Relaxed structures: Pnma SrCaSi(001) on P21/c TaON(100)

2 cells of SrCaSi(001) on 3 of TaON(100), with [010] along [010]; the film is strained by +2.5% and −3.8% in the plane and +0.5% along its normal. The learned potential PET-MAD placed the film on the substrate, for up to three pairs of terminations. DFT then relaxed up to 6 Å on each side of the interface, with the rest of the substrate held and the rest of the film rigid, and the same atoms of each slab alone.

The interface (20 Ca, 48 N, 48 O, 20 Si, 20 Sr and 48 Ta atoms), relaxed in r2SCAN+rVV10:
204
Lattice="5.0313 0 0 0 15.5217 0 0 0 56" pbc="T T F"
O 1.169 0.209 7.234
O 1.349 2.797 7.233
O 1.169 5.383 7.234
O 1.349 7.971 7.233
O 1.169 10.557 7.234
O 1.349 13.145 7.233
Ta 2.158 1.401 8.375
Ta 0.357 3.987 8.379
Ta 2.158 6.575 8.375
Ta 0.357 9.161 8.379
Ta 2.158 11.749 8.375
Ta 0.357 14.335 8.379
N 3.767 0.172 8.966
N 3.779 2.757 8.969
N 3.767 5.346 8.966
N 3.779 7.931 8.969
N 3.767 10.519 8.966
N 3.779 13.105 8.969
N 1.295 0.059 9.72
N 1.22 2.645 9.721
N 1.295 5.233 9.72
N 1.22 7.819 9.721
N 1.295 10.406 9.72
N 1.22 12.993 9.721
Ta 4.754 1.399 10.335
Ta 2.793 3.986 10.333
Ta 4.754 6.573 10.335
Ta 2.793 9.16 10.333
Ta 4.754 11.747 10.335
Ta 2.793 14.334 10.333
O 3.395 2.288 11.461
O 4.152 4.876 11.46
O 3.395 7.462 11.461
O 4.152 10.049 11.46
O 3.395 12.636 11.461
O 4.152 15.223 11.46
O 0.858 1.373 12.114
O 1.659 3.96 12.113
O 0.858 6.547 12.114
O 1.659 9.134 12.113
O 0.858 11.721 12.114
O 1.659 14.308 12.113
Ta 2.291 2.242 13.218
Ta 0.225 4.829 13.218
Ta 2.291 7.416 13.218
Ta 0.225 10.003 13.218
Ta 2.291 12.59 13.218
Ta 0.225 15.177 13.218
N 3.742 0.995 13.949
N 3.805 3.582 13.949
N 3.742 6.169 13.949
N 3.805 8.756 13.949
N 3.742 11.343 13.949
N 3.805 13.93 13.949
N 1.29 0.886 14.508
N 1.226 3.473 14.508
N 1.29 6.06 14.508
N 1.226 8.647 14.508
N 1.29 11.234 14.508
N 1.226 13.821 14.508
Ta 4.807 2.226 15.239
Ta 2.74 4.813 15.239
Ta 4.807 7.4 15.239
Ta 2.74 9.987 15.239
Ta 4.807 12.574 15.239
Ta 2.74 15.161 15.239
O 4.168 0.496 16.363
O 3.379 3.083 16.363
O 4.168 5.67 16.363
O 3.379 8.257 16.363
O 4.168 10.844 16.363
O 3.379 13.431 16.363
O 0.864 2.208 16.981
O 1.652 4.795 16.981
O 0.864 7.382 16.981
O 1.652 9.969 16.981
O 0.864 12.556 16.981
O 1.652 15.143 16.981
Ta 0.225 0.478 18.106
Ta 2.291 3.065 18.106
Ta 0.225 5.652 18.106
Ta 2.291 8.239 18.106
Ta 0.225 10.826 18.106
Ta 2.291 13.413 18.106
N 3.742 1.818 18.837
N 3.805 4.405 18.837
N 3.742 6.992 18.837
N 3.805 9.579 18.837
N 3.742 12.166 18.837
N 3.805 14.753 18.837
N 1.29 1.709 19.396
N 1.226 4.296 19.396
N 1.29 6.883 19.396
N 1.226 9.47 19.396
N 1.29 12.057 19.396
N 1.226 14.644 19.396
Ta 2.74 0.463 20.127
Ta 4.807 3.049 20.127
Ta 2.74 5.636 20.127
Ta 4.807 8.223 20.127
Ta 2.74 10.81 20.127
Ta 4.807 13.397 20.127
O 4.175 1.335 21.237
O 3.365 3.912 21.246
O 4.167 6.506 21.236
O 3.372 9.096 21.237
O 4.182 11.672 21.246
O 3.38 14.267 21.236
O 1.605 0.42 21.871
O 0.872 3.019 21.911
O 1.604 5.587 21.879
O 0.91 8.182 21.871
O 1.643 10.78 21.911
O 0.913 13.348 21.878
Ta 0.245 1.382 23.013
Ta 2.225 3.949 23.037
Ta 0.258 6.528 22.987
Ta 2.271 9.142 23.013
Ta 0.291 11.71 23.037
Ta 2.257 14.289 22.987
N 3.787 0.088 23.554
N 3.69 2.632 23.622
N 3.776 5.249 23.552
N 3.76 7.848 23.555
N 3.857 10.393 23.622
N 3.772 13.011 23.552
N 1.237 0.051 24.401
N 1.279 7.812 24.4
N 1.193 2.665 24.533
N 1.215 5.232 24.472
N 1.324 10.426 24.532
N 1.301 12.992 24.472
Ta 2.761 1.296 24.906
Ta 4.624 3.964 24.903
Ta 2.837 6.561 24.871
Ta 4.786 9.057 24.906
Ta 2.924 11.726 24.902
Ta 4.711 14.324 24.87
O 3.731 0.044 26.116
O 3.815 7.806 26.116
O 3.704 5.243 26.224
O 3.843 13.003 26.224
O 3.643 2.61 26.285
O 3.906 10.37 26.285
Sr 1.746 4.06 27.267
Sr 0.772 11.821 27.266
Si 4.05 2.305 28.031
Si 3.501 10.066 28.032
Ca 3.932 6.759 28.051
Ca 3.618 14.518 28.051
Ca 1.337 1.3 29.532
Ca 1.182 9.061 29.532
Si 1.385 6.116 29.821
Si 1.134 13.876 29.821
Sr 3.862 3.996 30.553
Sr 3.689 11.756 30.553
Sr 3.751 7.759 31.758
Sr 3.8 15.52 31.758
Si 1.259 2.184 32.479
Si 1.259 9.945 32.479
Ca 1.26 5.205 32.72
Ca 1.26 12.966 32.72
Ca 3.776 2.848 34.107
Ca 3.776 10.609 34.107
Si 3.776 5.874 34.347
Si 3.776 13.635 34.347
Sr 1.261 0.279 35.075
Sr 1.261 8.04 35.075
Sr 1.264 4.156 36.327
Sr 1.264 11.917 36.327
Si 3.779 1.991 37.055
Si 3.779 9.752 37.055
Ca 3.778 6.731 37.293
Ca 3.778 14.491 37.293
Ca 1.262 1.326 38.687
Ca 1.262 9.087 38.687
Si 1.262 6.06 38.923
Si 1.262 13.821 38.923
Sr 3.777 3.896 39.656
Sr 3.777 11.656 39.656
Sr 3.774 0.017 40.903
Sr 3.774 7.778 40.903
Si 1.259 2.184 41.633
Si 1.259 9.945 41.633
Ca 1.26 5.205 41.874
Ca 1.26 12.966 41.874
Ca 3.776 2.848 43.261
Ca 3.776 10.609 43.261
Si 3.776 5.874 43.502
Si 3.776 13.635 43.502
Sr 1.264 0.242 44.233
Sr 1.264 8.002 44.233
Sr 1.262 4.106 45.471
Sr 1.262 11.867 45.471
Si 3.774 2.038 46.292
Si 3.774 9.799 46.292
Ca 3.778 6.795 46.437
Ca 3.778 14.556 46.437
Ca 1.258 1.133 47.886
Si 1.258 5.981 47.901
Ca 1.258 8.894 47.886
Si 1.258 13.742 47.901
Sr 3.775 4.29 48.743
Sr 3.775 12.051 48.743

The strained slab of Pnma SrCaSi(001) alone (20 Ca, 20 Si and 20 Sr atoms), relaxed in r2SCAN+rVV10:
60
Lattice="5.0313 0 0 0 15.5217 0 0 0 34.56" pbc="T T F"
Sr 1.264 3.837 6.529
Sr 1.265 11.6 6.528
Si 3.779 2.144 7.365
Ca 3.772 6.997 7.385
Si 3.777 9.91 7.364
Ca 3.772 14.752 7.387
Ca 1.264 1.327 8.835
Ca 1.263 9.091 8.834
Si 1.257 6.09 8.976
Si 1.258 13.85 8.979
Sr 3.777 4.023 9.797
Sr 3.778 11.783 9.798
Sr 3.784 0.121 11.037
Sr 3.784 7.88 11.036
Si 1.264 2.248 11.768
Si 1.264 10.009 11.768
Ca 1.265 5.269 12.009
Ca 1.265 13.03 12.009
Ca 3.781 2.912 13.396
Ca 3.781 10.673 13.396
Si 3.782 5.938 13.637
Si 3.782 13.699 13.637
Sr 1.266 0.344 14.364
Sr 1.266 8.104 14.364
Sr 1.269 4.221 15.617
Sr 1.269 11.981 15.617
Si 3.784 2.055 16.345
Si 3.784 9.816 16.345
Ca 3.783 6.795 16.583
Ca 3.783 14.556 16.583
Ca 1.267 1.39 17.977
Ca 1.267 9.151 17.977
Si 1.268 6.125 18.213
Si 1.268 13.885 18.213
Sr 3.783 3.96 18.946
Sr 3.783 11.721 18.946
Sr 3.78 0.081 20.193
Sr 3.78 7.842 20.193
Si 1.264 2.248 20.923
Si 1.264 10.009 20.923
Ca 1.265 5.269 21.164
Ca 1.265 13.03 21.164
Ca 3.781 2.912 22.551
Ca 3.781 10.673 22.551
Si 3.782 5.938 22.791
Si 3.782 13.699 22.791
Sr 1.269 0.306 23.522
Sr 1.269 8.067 23.522
Sr 1.267 4.17 24.761
Sr 1.267 11.931 24.761
Si 3.779 2.102 25.582
Si 3.779 9.863 25.582
Ca 3.783 6.859 25.727
Ca 3.783 14.62 25.727
Ca 1.263 1.197 27.176
Si 1.264 6.045 27.191
Ca 1.263 8.958 27.176
Si 1.264 13.806 27.191
Sr 3.78 4.354 28.032
Sr 3.78 12.115 28.032
